Relaxed structures from a DFT study of these cases:
- tetrakis(ethylmethylamido)hafnium adsorbed on a full inhibitor layer of pyridine (bound by pyridine → C5H4N* + ½ H2; 4.7 per nm²) on bare W(110)
- the reaction Hf(NEtMe)4 → C12H31HfN4* + H* (by C-H scission; Hf(NEtMe)4 = tetrakis(ethylmethylamido)hafnium) at a full inhibitor layer of pyridine (bound by pyridine → C5H4N* + ½ H2; 4.7 per nm²) on bare W(110)
- the reaction Hf(NEtMe)4 → Hf(NEtMe)3* + NEtMe* (Hf(NEtMe)4 = tetrakis(ethylmethylamido)hafnium) at a full inhibitor layer of pyridine (bound by pyridine → C5H4N* + ½ H2; 4.7 per nm²) on bare W(110)
- the reaction [C5H4N]* + Hf(NEtMe)4 → NEtMe* + [C5H4N]Hf(NEtMe)3* (Hf(NEtMe)4 = tetrakis(ethylmethylamido)hafnium) at a full inhibitor layer of pyridine (bound by pyridine → C5H4N* + ½ H2; 4.7 per nm²) on bare W(110)
- tetrakis(ethylmethylamido)hafnium adsorbed on a full inhibitor layer of pyridine (bound by pyridine → C5H4N* + ½ H2; 4.7 per nm²), less one molecule per cell, on bare W(110)
- the reaction Hf(NEtMe)4 → C12H31HfN4* + H* (by C-H scission; Hf(NEtMe)4 = tetrakis(ethylmethylamido)hafnium) at a full inhibitor layer of pyridine (bound by pyridine → C5H4N* + ½ H2; 4.7 per nm²), less one molecule per cell, on bare W(110)
- the reaction [C5H4N]* + Hf(NEtMe)4 → NEtMe* + [C5H4N]Hf(NEtMe)3* (Hf(NEtMe)4 = tetrakis(ethylmethylamido)hafnium) at a full inhibitor layer of pyridine (bound by pyridine → C5H4N* + ½ H2; 4.7 per nm²), less one molecule per cell, on bare W(110)
- the reaction Hf(NEtMe)4 → Hf(NEtMe)3* + NEtMe* (Hf(NEtMe)4 = tetrakis(ethylmethylamido)hafnium) at a full inhibitor layer of pyridine (bound by pyridine → C5H4N* + ½ H2; 4.7 per nm²), less one molecule per cell, on bare W(110)

They can include metastable forms and reference structures, such as a clean host or a free molecule. Learned potentials proposed many of the starting structures, and made any amorphous part.

A slab (C47H60HfN11W84), relaxed in r2SCAN+rVV10 with the first 42 atoms held:
203
Lattice="12.9382 0 0 -5.9863 11.47 0 0 0 32.5" pbc="T T F"
W 3.862 0.273 6
W 11.586 0.819 6
W 6.373 1.365 6
W 1.159 1.912 6
W 8.883 2.458 6
W 3.669 3.004 6
W -1.545 3.55 6
W 6.179 4.096 6
W 0.965 4.643 6
W 8.69 5.189 6
W 3.476 5.735 6
W -1.738 6.281 6
W 5.986 6.827 6
W 0.772 7.374 6
W 8.497 7.92 6
W 3.283 8.466 6
W -1.931 9.012 6
W 5.793 9.558 6
W 0.579 10.104 6
W -4.635 10.651 6
W 3.09 11.197 6
W 0 0 8.235
W 7.724 0.546 8.235
W 2.51 1.092 8.235
W 10.235 1.639 8.235
W 5.021 2.185 8.235
W -0.193 2.731 8.235
W 7.531 3.277 8.235
W 2.317 3.823 8.235
W 10.042 4.37 8.235
W 4.828 4.916 8.235
W -0.386 5.462 8.235
W 7.338 6.008 8.235
W 2.124 6.554 8.235
W -3.09 7.101 8.235
W 4.635 7.647 8.235
W -0.579 8.193 8.235
W 7.145 8.739 8.235
W 1.931 9.285 8.235
W -3.283 9.832 8.235
W 4.441 10.378 8.235
W -0.772 10.924 8.235
W 5.802 9.546 10.439
W -4.63 10.625 10.447
W 3.857 0.272 10.48
W 11.578 0.814 10.485
W 6.367 1.361 10.488
W 1.163 1.898 10.471
W 8.871 2.453 10.474
W 3.687 3.037 10.471
W -1.542 3.543 10.483
W 6.204 4.102 10.48
W 0.977 4.626 10.451
W 8.707 5.188 10.463
W 3.477 5.752 10.495
W -1.738 6.279 10.473
W 5.996 6.827 10.491
W 0.769 7.383 10.472
W 8.5 7.926 10.471
W 3.273 8.477 10.45
W -1.912 9.006 10.47
W 0.572 10.111 10.48
W 3.097 11.187 10.459
W 2.501 1.092 12.581
W 2.288 3.786 12.633
W -0.37 5.452 12.612
W 6.92 11.46 12.639
W 7.817 0.527 12.689
W 10.26 1.673 12.694
W 5.047 2.178 12.658
W -0.191 2.789 12.682
W 7.541 3.267 12.654
W 9.974 4.384 12.662
W 4.843 4.894 12.741
W 7.271 6.008 12.704
W 2.142 6.57 12.675
W -3.125 7.119 12.652
W 4.645 7.705 12.656
W -0.588 8.216 12.663
W 7.128 8.75 12.699
W 1.881 9.262 12.687
W -3.261 9.863 12.721
W 4.455 10.379 12.663
W -0.83 10.899 12.688
C -1.36 6.542 14.195
N 5.532 0.84 14.343
C 6.787 1.572 14.285
N -2.591 5.783 14.321
C -0.245 1.154 14.425
C 3.492 4.527 14.415
N 11.526 1.943 14.455
N 2.355 5.338 14.46
C 6.023 6.034 14.542
N 4.988 6.973 14.605
C 2.397 10.239 14.563
C -3.943 9.443 14.716
N 3.752 10.54 14.673
N 7.655 9.137 14.763
C -0.981 7.338 15.335
H -0.065 7.924 15.263
H 3.915 0.225 15.491
C 7.271 2.098 15.53
H 8.235 2.596 15.509
H 4.634 3.08 15.48
H 10.35 3.302 15.504
C 3.739 3.678 15.518
C 9.714 5.739 15.547
H 0.649 5.896 15.521
H 1.445 0.506 15.591
C 4.875 0.717 15.558
C 0.535 1.096 15.618
C 11.211 2.653 15.592
H 8.854 5.088 15.571
C 1.524 5.268 15.557
H 7.075 4.583 15.708
H 3.488 7.898 15.694
H 0.571 10.07 15.669
C 1.632 10.277 15.743
C 6.366 5.395 15.752
C 4.332 7.219 15.767
H 5.357 11.11 15.843
H 5.936 8.858 15.853
C 6.989 9.074 15.92
C -3.282 9.61 15.945
H -2.217 9.788 15.934
C 4.302 10.872 15.854
C -1.672 7.287 16.511
C 2.926 3.644 16.62
C 1.79 4.47 16.632
C -2.797 6.43 16.634
C 5.396 1.168 16.727
C 6.628 1.886 16.717
C 0.117 1.687 16.781
C -1.038 2.504 16.759
C 5.79 5.737 16.956
C 4.733 6.656 16.957
C 2.202 10.593 16.965
C 3.562 10.908 17.017
C 7.606 9.286 17.141
C -3.965 9.548 17.15
H 3.152 2.984 17.448
H -1.356 7.884 17.356
H 1.103 4.473 17.468
H 4.848 1.005 17.648
H 7.065 2.235 17.646
H -1.369 3.043 17.638
H 9.592 6.351 17.563
H 0.685 1.565 17.697
H 6.102 5.255 17.875
H 4.215 6.91 17.873
H 1.174 8.187 17.859
H 1.596 10.627 17.863
H 4.048 11.191 17.942
H 0.369 6.624 18.094
H 7.023 9.236 18.052
H -3.435 9.696 18.086
H 2.101 6.774 18.347
C 1.145 7.291 18.496
H -0.511 9.609 18.594
H 5 8.833 19.079
H 4.318 4.03 19.186
H 3.245 9.012 19.156
H 2.066 3.3 19.408
C -0.58 9.554 19.684
H 0.2 4.899 19.835
H -1.159 7.478 19.781
C 4.152 8.993 19.762
N 0.933 7.58 19.903
H -1.565 9.929 19.972
H 0.178 10.223 20.101
C 4.253 4.441 20.204
C -0.372 8.13 20.2
H 4.279 9.996 20.204
H 4.953 5.278 20.261
C 1.969 3.773 20.4
N 2.904 4.875 20.518
H -0.137 3.325 20.569
C 0.523 4.194 20.605
N 4.077 7.966 20.782
H 4.602 3.658 20.896
H 6.139 7.599 20.912
H 2.226 2.986 21.13
Hf 2.414 6.798 21.05
H -0.511 8.122 21.286
H 0.381 4.674 21.579
C 5.302 7.92 21.558
H 5.565 8.935 21.9
H 4.941 5.982 22.485
H 1.731 8.899 22.717
C 5.215 7.003 22.768
N 1.806 6.816 22.989
H 6.179 6.953 23.276
H 2.119 4.847 23.537
H 4.47 7.363 23.479
C 1.564 8.151 23.504
H -0.333 5.318 23.878
H 0.535 8.296 23.86
C 1.781 5.78 24
H 2.244 8.4 24.334
C 0.412 5.558 24.639
H 2.511 6.014 24.795
H 0.072 6.443 25.178
H 0.453 4.733 25.353

A slab (C47H60HfN11W84), relaxed in r2SCAN+rVV10 with the first 42 atoms held:
203
Lattice="12.9382 0 0 -5.9863 11.47 0 0 0 32.5" pbc="T T F"
W 3.862 0.273 6
W 11.586 0.819 6
W 6.373 1.365 6
W 1.159 1.912 6
W 8.883 2.458 6
W 3.669 3.004 6
W -1.545 3.55 6
W 6.179 4.096 6
W 0.965 4.643 6
W 8.69 5.189 6
W 3.476 5.735 6
W -1.738 6.281 6
W 5.986 6.827 6
W 0.772 7.374 6
W 8.497 7.92 6
W 3.283 8.466 6
W -1.931 9.012 6
W 5.793 9.558 6
W 0.579 10.104 6
W -4.635 10.651 6
W 3.09 11.197 6
W 0 0 8.235
W 7.724 0.546 8.235
W 2.51 1.092 8.235
W 10.235 1.639 8.235
W 5.021 2.185 8.235
W -0.193 2.731 8.235
W 7.531 3.277 8.235
W 2.317 3.823 8.235
W 10.042 4.37 8.235
W 4.828 4.916 8.235
W -0.386 5.462 8.235
W 7.338 6.008 8.235
W 2.124 6.554 8.235
W -3.09 7.101 8.235
W 4.635 7.647 8.235
W -0.579 8.193 8.235
W 7.145 8.739 8.235
W 1.931 9.285 8.235
W -3.283 9.832 8.235
W 4.441 10.378 8.235
W -0.772 10.924 8.235
W 0.978 4.626 10.45
W 3.272 8.478 10.45
W 5.802 9.546 10.44
W -4.63 10.626 10.448
W 3.857 0.271 10.48
W 11.578 0.814 10.485
W 6.366 1.362 10.487
W 1.162 1.898 10.47
W 8.871 2.453 10.474
W 3.686 3.038 10.471
W -1.542 3.543 10.481
W 6.203 4.102 10.479
W 8.707 5.187 10.462
W 3.476 5.753 10.494
W -1.739 6.28 10.472
W 5.995 6.826 10.492
W 0.768 7.383 10.472
W 8.5 7.926 10.471
W -1.912 9.006 10.468
W 0.571 10.112 10.48
W 3.096 11.188 10.46
W 2.5 1.095 12.581
W 2.287 3.786 12.631
W -0.37 5.451 12.611
W -3.125 7.119 12.649
W 6.921 11.462 12.64
W 7.818 0.526 12.691
W 10.259 1.673 12.691
W 5.047 2.179 12.655
W -0.192 2.789 12.681
W 7.54 3.267 12.653
W 9.974 4.385 12.662
W 4.84 4.894 12.743
W 7.27 6.008 12.702
W 2.142 6.573 12.674
W 4.646 7.706 12.657
W -0.59 8.216 12.663
W 7.128 8.749 12.699
W 1.883 9.26 12.684
W -3.261 9.863 12.721
W 4.457 10.379 12.664
W -0.832 10.901 12.688
C -1.359 6.536 14.194
N 5.537 0.845 14.342
C 6.789 1.581 14.284
N -2.593 5.783 14.322
C -0.247 1.157 14.426
C 3.488 4.53 14.416
N 11.523 1.945 14.452
N 2.363 5.354 14.467
C 6.023 6.032 14.543
N 4.992 6.976 14.606
C 2.401 10.247 14.556
C -3.946 9.451 14.717
N 3.756 10.547 14.673
N 7.654 9.14 14.763
C -0.984 7.343 15.326
H -0.065 7.927 15.251
H 3.923 0.223 15.49
C 7.274 2.105 15.53
H 8.237 2.605 15.509
H 4.602 3.052 15.469
H 10.34 3.3 15.498
C 3.718 3.666 15.511
C 9.707 5.751 15.545
H 0.678 5.95 15.538
H 1.442 0.515 15.594
C 4.882 0.717 15.558
C 0.531 1.103 15.619
C 11.203 2.653 15.589
H 8.844 5.104 15.573
C 1.537 5.299 15.566
H 7.065 4.571 15.704
H 3.497 7.907 15.696
H 0.571 10.078 15.657
C 1.632 10.285 15.735
C 6.359 5.386 15.75
C 4.336 7.222 15.767
H 5.357 11.116 15.848
H 5.934 8.86 15.853
C 6.987 9.081 15.92
C -3.287 9.623 15.945
H -2.222 9.802 15.934
C 4.302 10.878 15.855
C -1.68 7.306 16.5
C 2.903 3.635 16.611
C 1.786 4.485 16.634
C -2.807 6.453 16.627
C 5.403 1.169 16.727
C 6.632 1.89 16.717
C 0.11 1.696 16.781
C -1.046 2.51 16.756
C 5.78 5.725 16.954
C 4.73 6.651 16.956
C 2.198 10.602 16.958
C 3.558 10.916 17.015
C 7.602 9.301 17.141
C -3.97 9.568 17.149
H -1.365 7.911 17.339
H 3.114 2.96 17.431
H 1.102 4.497 17.472
H 4.856 1.003 17.648
H 7.069 2.239 17.646
H -1.38 3.049 17.634
H 9.578 6.385 17.555
H 0.678 1.576 17.698
H 1.179 8.228 17.828
H 6.085 5.235 17.872
H 4.211 6.902 17.872
H 1.588 10.636 17.853
H 4.04 11.199 17.942
H 0.372 6.663 18.044
H 7.018 9.256 18.051
H -3.442 9.723 18.086
H 2.103 6.81 18.308
C 1.145 7.326 18.456
H -0.519 9.636 18.561
H 5.007 8.825 19.062
H 3.255 9.028 19.146
H 4.234 3.958 19.164
H 1.962 3.277 19.366
H 0.136 4.94 19.727
H -1.166 7.497 19.736
C -0.589 9.575 19.651
C 4.162 8.98 19.751
N 0.926 7.602 19.865
H -1.576 9.947 19.939
H 0.167 10.242 20.073
C 4.162 4.372 20.182
H 4.886 5.187 20.25
C -0.381 8.149 20.16
H 4.304 9.968 20.219
C 1.856 3.769 20.348
H -0.266 3.386 20.471
C 0.419 4.235 20.513
N 2.821 4.845 20.471
N 4.072 7.926 20.743
H 4.476 3.579 20.88
H 6.126 7.502 20.857
Hf 2.389 6.782 21.004
H 2.074 2.985 21.095
H -0.521 8.134 21.246
H 0.268 4.732 21.477
C 5.3 7.835 21.512
H 5.591 8.838 21.867
H 4.896 5.894 22.417
C 5.192 6.906 22.71
H 1.835 8.915 22.723
N 1.75 6.825 22.932
H 6.154 6.828 23.219
H 1.897 4.823 23.432
H 4.455 7.275 23.426
C 1.585 8.159 23.479
H -0.522 5.496 23.716
H 0.556 8.367 23.804
C 1.619 5.767 23.913
H 2.248 8.334 24.342
C 0.218 5.636 24.507
H 2.341 5.923 24.734
H -0.061 6.523 25.077
H 0.166 4.78 25.184

A slab (C35H28N7W84), relaxed in r2SCAN+rVV10 with the first 42 atoms held:
154
Lattice="12.9382 0 0 -5.9863 11.47 0 0 0 25" pbc="T T F"
W 3.862 0.273 6
W 11.586 0.819 6
W 6.373 1.365 6
W 1.159 1.912 6
W 8.883 2.458 6
W 3.669 3.004 6
W -1.545 3.55 6
W 6.179 4.096 6
W 0.965 4.643 6
W 8.69 5.189 6
W 3.476 5.735 6
W -1.738 6.281 6
W 5.986 6.827 6
W 0.772 7.374 6
W 8.497 7.92 6
W 3.283 8.466 6
W -1.931 9.012 6
W 5.793 9.558 6
W 0.579 10.104 6
W -4.635 10.651 6
W 3.09 11.197 6
W 0 0 8.235
W 7.724 0.546 8.235
W 2.51 1.092 8.235
W 10.235 1.639 8.235
W 5.021 2.185 8.235
W -0.193 2.731 8.235
W 7.531 3.277 8.235
W 2.317 3.823 8.235
W 10.042 4.37 8.235
W 4.828 4.916 8.235
W -0.386 5.462 8.235
W 7.338 6.008 8.235
W 2.124 6.554 8.235
W -3.09 7.101 8.235
W 4.635 7.647 8.235
W -0.579 8.193 8.235
W 7.145 8.739 8.235
W 1.931 9.285 8.235
W -3.283 9.832 8.235
W 4.441 10.378 8.235
W -0.772 10.924 8.235
W 1.172 1.91 10.449
W 8.71 5.181 10.45
W 5.798 9.552 10.449
W 3.857 0.269 10.472
W 11.575 0.809 10.493
W 6.363 1.361 10.487
W 8.865 2.448 10.47
W 3.689 3.044 10.47
W -1.557 3.542 10.473
W 6.201 4.106 10.486
W 0.97 4.647 10.455
W 3.483 5.751 10.495
W -1.739 6.275 10.486
W 5.999 6.832 10.49
W 0.764 7.376 10.465
W 8.502 7.921 10.488
W 3.273 8.474 10.451
W -1.921 9.007 10.465
W 0.57 10.11 10.471
W -4.651 10.636 10.479
W 3.101 11.189 10.468
W 2.503 1.089 12.564
W -0.12 2.722 12.63
W 7.533 3.264 12.639
W 2.295 3.784 12.628
W 9.998 4.364 12.63
W -0.389 5.421 12.629
W 4.657 7.681 12.648
W 12.908 0.002 12.663
W 7.808 0.529 12.7
W 10.231 1.663 12.74
W 5.041 2.18 12.659
W 7.312 6.008 12.685
W 2.135 6.551 12.657
W -3.14 7.123 12.663
W -0.596 8.182 12.652
W 7.137 8.757 12.718
W 1.863 9.256 12.659
W -3.268 9.874 12.731
W 4.457 10.369 12.668
W -0.836 10.89 12.672
W 4.839 4.913 12.775
C -1.411 6.83 14.217
N 5.51 0.829 14.329
C 6.746 1.592 14.271
N -2.101 5.567 14.259
C 3.48 4.491 14.432
N 2.336 5.3 14.429
C -0.497 1.651 14.466
C 6.168 6.046 14.536
C 2.364 10.177 14.548
N 5.013 6.837 14.558
N 11.066 1.664 14.719
C -3.909 9.384 14.732
N 3.743 10.281 14.68
N 7.708 9.009 14.801
H 1.442 1.38 15.341
H 0.591 5.862 15.41
H 3.901 0.179 15.473
C 4.852 0.691 15.544
C 0.377 1.422 15.544
C 7.172 2.186 15.507
H 8.06 2.807 15.466
H 10.062 4.042 15.451
C -2.381 5.004 15.502
C 1.465 5.237 15.495
C -1.049 7.404 15.482
H -0.474 8.324 15.451
H 4.636 3.133 15.598
C 3.724 3.706 15.584
H 3.393 7.594 15.61
H 0.516 10.196 15.622
C 4.304 7.017 15.711
C 1.594 10.205 15.721
H 7.513 4.935 15.78
C 6.605 5.524 15.779
H 6.08 8.463 15.929
C -3.211 9.487 15.947
H -2.159 9.728 15.918
C 4.316 10.338 15.888
H 5.392 10.449 15.899
C 10.618 1.636 15.98
C 7.11 8.775 15.972
H 9.544 1.663 16.115
C 1.713 4.489 16.608
C 5.368 1.143 16.714
C 6.558 1.931 16.698
C 2.884 3.71 16.669
C -2.058 5.592 16.677
C -1.365 6.833 16.675
C -0.1 1.356 16.852
C 4.743 6.521 16.91
C 5.938 5.782 16.954
C 2.186 10.218 16.976
C 11.477 1.524 17.07
C 3.577 10.267 17.057
C 7.759 8.922 17.184
C -3.836 9.284 17.166
H 0.993 4.503 17.417
H 3.117 3.118 17.547
H 4.827 0.961 17.634
H 6.956 2.342 17.62
H -2.312 5.088 17.601
H -1.075 7.305 17.606
H 0.585 1.207 17.679
H 4.161 6.712 17.803
H 6.314 5.403 17.897
H 1.576 10.204 17.872
H 4.092 10.297 18.009
H 11.056 1.509 18.067
H 7.223 8.73 18.105
H -3.278 9.388 18.091

A slab (C47H60HfN11W84), relaxed in r2SCAN+rVV10 with the first 42 atoms held:
203
Lattice="12.9382 0 0 -5.9863 11.47 0 0 0 32.5" pbc="T T F"
W 3.862 0.273 6
W 11.586 0.819 6
W 6.373 1.365 6
W 1.159 1.912 6
W 8.883 2.458 6
W 3.669 3.004 6
W -1.545 3.55 6
W 6.179 4.096 6
W 0.965 4.643 6
W 8.69 5.189 6
W 3.476 5.735 6
W -1.738 6.281 6
W 5.986 6.827 6
W 0.772 7.374 6
W 8.497 7.92 6
W 3.283 8.466 6
W -1.931 9.012 6
W 5.793 9.558 6
W 0.579 10.104 6
W -4.635 10.651 6
W 3.09 11.197 6
W 0 0 8.235
W 7.724 0.546 8.235
W 2.51 1.092 8.235
W 10.235 1.639 8.235
W 5.021 2.185 8.235
W -0.193 2.731 8.235
W 7.531 3.277 8.235
W 2.317 3.823 8.235
W 10.042 4.37 8.235
W 4.828 4.916 8.235
W -0.386 5.462 8.235
W 7.338 6.008 8.235
W 2.124 6.554 8.235
W -3.09 7.101 8.235
W 4.635 7.647 8.235
W -0.579 8.193 8.235
W 7.145 8.739 8.235
W 1.931 9.285 8.235
W -3.283 9.832 8.235
W 4.441 10.378 8.235
W -0.772 10.924 8.235
W 0.966 4.629 10.448
W 3.274 8.472 10.445
W 5.794 9.567 10.442
W 3.872 0.268 10.48
W 11.589 0.816 10.478
W 6.363 1.357 10.481
W 1.178 1.904 10.469
W 8.878 2.455 10.471
W 3.673 3.01 10.492
W -1.552 3.542 10.473
W 6.196 4.099 10.477
W 8.711 5.192 10.453
W 3.473 5.741 10.49
W -1.739 6.282 10.475
W 5.998 6.829 10.482
W 0.766 7.385 10.46
W 8.497 7.926 10.466
W -1.927 9.012 10.475
W 0.574 10.104 10.46
W -4.634 10.656 10.498
W 3.105 11.19 10.474
W 7.774 0.535 12.626
W 5.019 2.174 12.649
W 7.542 3.282 12.622
W 2.236 3.784 12.622
W 9.974 4.393 12.631
W -0.376 5.468 12.602
W 4.655 7.666 12.626
W -0.572 8.187 12.644
W -0.269 2.779 12.658
W 4.843 4.895 12.743
W 7.286 5.993 12.678
W 2.153 6.553 12.663
W -3.136 7.133 12.726
W 7.143 8.735 12.667
W 1.891 9.252 12.679
W -3.228 9.808 12.686
W 4.494 10.378 12.676
W -0.778 10.899 12.698
W 6.97 11.425 12.663
W 2.416 1.112 12.78
W 10.245 1.65 12.754
H -2.452 11.142 13.743
C 6.837 1.726 14.19
C -1.293 6.662 14.228
N 5.748 0.787 14.35
N -2.419 5.745 14.312
C 3.509 4.42 14.381
N 2.428 5.309 14.434
C 6.109 5.989 14.526
N 4.984 6.825 14.531
C 11.541 2.49 14.591
C -3.829 8.91 14.59
C 2.493 9.912 14.646
N 7.753 8.688 14.712
N 3.86 10.111 14.701
H 0.408 0.202 14.789
C 1.33 0.871 14.778
N 10.473 1.663 14.824
H 0.932 1.854 15.026
H 8.119 3.091 15.216
C 7.264 2.436 15.351
H 0.042 7.847 15.432
H 4.574 2.913 15.452
C 3.745 3.602 15.509
H 9.221 4.696 15.53
C -0.795 7.156 15.48
C 5.336 0.518 15.639
H -0.079 3.876 15.567
C 1.691 5.375 15.584
C 10.03 5.41 15.557
H 0.875 6.07 15.563
H 3.374 7.633 15.554
C -0.891 3.178 15.703
C 4.264 7.029 15.671
H -2.028 9.113 15.7
H -1.341 11.162 15.712
H 7.366 4.839 15.815
C 6.491 5.461 15.78
C -3.085 8.904 15.777
H 5.58 10.37 15.776
H -3.353 10.945 15.752
H 6.123 8.294 15.896
C 7.188 8.44 15.893
H 0.731 9.8 15.868
C 1.812 9.877 15.88
C 4.52 10.178 15.86
C 2.22 0.46 15.962
H 3.055 1.162 15.966
C 9.922 1.49 16.025
H 9.053 0.851 16.065
H -0.337 0.707 16.647
C 6.722 2.238 16.587
C 5.756 1.214 16.73
C 3.014 3.701 16.664
C 1.959 4.63 16.692
C -2.375 5.852 16.723
C -1.271 6.737 16.688
C 5.817 5.741 16.947
C 4.659 6.528 16.882
C -1.405 2.954 16.974
C -3.661 8.63 17.012
C 10.446 2.109 17.149
C 7.918 8.371 17.065
C 2.5 9.883 17.087
C 3.888 10.018 17.08
H 6.982 10.549 17.234
N 1.649 0.472 17.325
C 0.233 0.148 17.388
H 7.086 2.783 17.45
H 3.24 3.072 17.517
H -1.543 10.27 17.533
H 1.332 4.763 17.565
H -0.814 7.089 17.605
H 5.362 0.962 17.706
H -2.796 5.505 17.657
H -0.951 3.453 17.824
H 4.067 6.748 17.762
H 6.169 5.349 17.895
H -3.06 8.594 17.912
H 7.41 8.125 17.989
H 1.964 9.787 18.025
H 4.47 10.04 17.993
H 10.016 1.911 18.123
H -0.18 0.43 18.36
C -1.102 10.094 18.514
H -0.069 10.468 18.49
H -1.044 9.004 18.659
Hf 2.497 0.488 19.217
H 4.95 3.422 19.23
H 2.656 4.295 19.342
H 1.34 3.115 19.457
H 7.718 9.883 19.549
N -1.878 10.723 19.561
N 3.255 2.305 19.766
H 5.264 1.823 19.911
C 2.31 3.402 19.882
H 5.471 11.052 19.869
C 4.628 2.709 20.012
H 5.485 9.342 20.34
C 7.412 10.318 20.514
C 5.886 10.331 20.577
N 1.091 0.15 20.653
C -1.254 10.425 20.843
H 2.128 3.697 20.924
H -1.1 9.336 20.927
H -0.242 10.866 20.858
H 7.789 9.624 21.287
C 4.871 3.346 21.378
H 5.935 3.555 21.512
H 4.335 4.29 21.484
H 5.536 10.599 21.575
C 0.827 0.795 21.917
H 3.757 0.511 21.994
H -0.218 1.117 22.018
H 1.456 1.68 22.023
H -2.984 10.393 22.142
C -2.027 10.909 22.053
H 4.55 2.681 22.183
H 1.045 0.128 22.768
H -1.45 10.724 22.961

A slab (C47H60HfN11W84), relaxed in r2SCAN+rVV10 with the first 42 atoms held:
203
Lattice="12.9382 0 0 -5.9863 11.47 0 0 0 32.5" pbc="T T F"
W 3.862 0.273 6
W 11.586 0.819 6
W 6.373 1.365 6
W 1.159 1.912 6
W 8.883 2.458 6
W 3.669 3.004 6
W -1.545 3.55 6
W 6.179 4.096 6
W 0.965 4.643 6
W 8.69 5.189 6
W 3.476 5.735 6
W -1.738 6.281 6
W 5.986 6.827 6
W 0.772 7.374 6
W 8.497 7.92 6
W 3.283 8.466 6
W -1.931 9.012 6
W 5.793 9.558 6
W 0.579 10.104 6
W -4.635 10.651 6
W 3.09 11.197 6
W 0 0 8.235
W 7.724 0.546 8.235
W 2.51 1.092 8.235
W 10.235 1.639 8.235
W 5.021 2.185 8.235
W -0.193 2.731 8.235
W 7.531 3.277 8.235
W 2.317 3.823 8.235
W 10.042 4.37 8.235
W 4.828 4.916 8.235
W -0.386 5.462 8.235
W 7.338 6.008 8.235
W 2.124 6.554 8.235
W -3.09 7.101 8.235
W 4.635 7.647 8.235
W -0.579 8.193 8.235
W 7.145 8.739 8.235
W 1.931 9.285 8.235
W -3.283 9.832 8.235
W 4.441 10.378 8.235
W -0.772 10.924 8.235
W 3.274 8.474 10.448
W 5.791 9.563 10.436
W 3.857 0.272 10.477
W 11.584 0.822 10.474
W 6.365 1.353 10.481
W 1.175 1.905 10.454
W 8.873 2.452 10.467
W 3.679 3.026 10.475
W -1.554 3.542 10.474
W 6.199 4.096 10.476
W 0.965 4.623 10.458
W 8.717 5.191 10.46
W 3.47 5.744 10.489
W -1.734 6.275 10.472
W 5.998 6.83 10.48
W 0.766 7.38 10.461
W 8.497 7.926 10.471
W -1.937 9.011 10.492
W 0.571 10.104 10.47
W -4.636 10.647 10.489
W 3.107 11.186 10.467
W 7.805 0.549 12.641
W 2.485 1.113 12.649
W 7.542 3.27 12.63
W 2.247 3.764 12.641
W 9.986 4.385 12.616
W -0.387 5.464 12.612
W 4.654 7.661 12.632
W -5.965 11.433 12.641
W 5.031 2.137 12.652
W -0.237 2.774 12.696
W 4.86 4.886 12.725
W 7.283 5.977 12.678
W 2.156 6.542 12.656
W -0.586 8.177 12.651
W 7.144 8.707 12.66
W 1.907 9.261 12.712
W -3.258 9.853 12.74
W 4.506 10.38 12.673
W -0.801 10.9 12.711
W 10.242 1.637 12.752
W -3.137 7.179 12.757
H 0.158 9.501 13.78
C 6.807 1.628 14.233
N -2.364 5.71 14.283
C -1.27 6.672 14.258
N 5.636 0.781 14.368
C 3.536 4.444 14.379
N 2.453 5.327 14.439
C 1.627 0.154 14.508
C 6.086 5.962 14.52
C -3.737 8.557 14.539
N 4.994 6.839 14.55
H -5.487 11.435 14.628
C -1.146 2.503 14.686
N 7.818 8.45 14.661
C 2.538 9.932 14.671
N 3.907 10.128 14.708
N 10.64 1.764 14.826
H -3.949 10.656 14.825
H 8.12 2.936 15.303
C 7.239 2.313 15.408
H 9.267 4.588 15.429
H 3.03 1.458 15.531
H 1.383 2.026 15.535
H 4.715 3.057 15.481
C 3.869 3.722 15.543
C 10.068 5.309 15.508
C -0.789 7.086 15.547
H 0.026 7.803 15.547
C 5.144 0.545 15.637
C 1.765 5.433 15.615
H 0.924 6.097 15.591
H 3.429 7.678 15.616
H -1.966 9.014 15.62
C 2 1.132 15.655
C 4.318 7.067 15.708
C -3.011 8.764 15.72
H -1.635 11.277 15.675
H 0.193 3.764 15.779
H 7.358 4.781 15.764
C 6.514 5.448 15.761
H 5.644 10.382 15.751
C -0.669 3.122 15.85
H 6.177 8.278 15.881
C 7.249 8.341 15.862
H 0.79 9.869 15.926
C 1.872 9.937 15.916
C 4.584 10.207 15.857
H 9.158 0.945 15.991
C 10.05 1.554 16.004
C 6.674 2.11 16.636
C 5.622 1.165 16.748
C 3.204 3.882 16.729
C -2.375 5.713 16.7
C -1.278 6.607 16.726
H 7.312 10.583 16.684
C 2.114 4.768 16.752
H -0.261 0.77 16.86
C 4.761 6.589 16.916
N 1.851 0.593 17.011
C 5.906 5.784 16.952
C 7.981 8.372 17.034
C -3.6 8.652 16.971
C -1.278 2.927 17.083
C 2.576 9.979 17.113
C 3.967 10.09 17.088
C 0.504 0.066 17.192
C 10.539 2.112 17.176
H -1.272 10.042 17.424
H 7.06 2.615 17.515
H 3.5 3.316 17.604
H 1.525 4.936 17.646
H 10.122 5.328 17.61
H 5.202 0.918 17.715
H -0.847 6.929 17.667
H 4.206 6.834 17.814
H 6.29 5.406 17.894
H -3.02 8.764 17.877
H -0.866 3.407 17.966
H 7.464 8.248 17.978
H 4.558 10.134 17.994
H 10.044 1.904 18.117
H 2.049 9.93 18.06
H -5.703 11.348 18.252
C -0.982 9.974 18.471
H 0.038 10.368 18.545
H -0.939 8.908 18.742
Hf 2.514 0.501 18.961
N -1.913 10.688 19.317
H 4.973 3.525 19.385
H 1.397 3.06 19.454
H 2.699 4.259 19.471
H 11.459 0.444 19.599
N 3.33 2.245 19.646
H 7.043 9.96 19.617
H 5.357 1.827 19.657
C 2.369 3.303 19.904
C 4.689 2.632 19.972
N 1.144 0.091 20.469
H 4.804 10.553 20.517
C 6.978 10.628 20.483
C 5.604 11.298 20.492
C -1.702 10.344 20.725
H 0.45 9.981 20.769
H -1.932 9.276 20.879
H 2.19 3.471 20.975
H 5.978 0.189 21.075
C -0.294 10.62 21.247
H -2.419 10.9 21.335
H 11.469 0.471 21.365
H 7.064 9.972 21.363
C 4.926 2.922 21.452
H 5.978 3.152 21.631
C 1.334 0.67 21.791
H 2.216 1.31 21.81
H 4.339 3.775 21.797
H 0.481 1.284 22.112
H 4.658 2.056 22.063
H -0.251 10.428 22.321
H -4.514 11.357 22.554
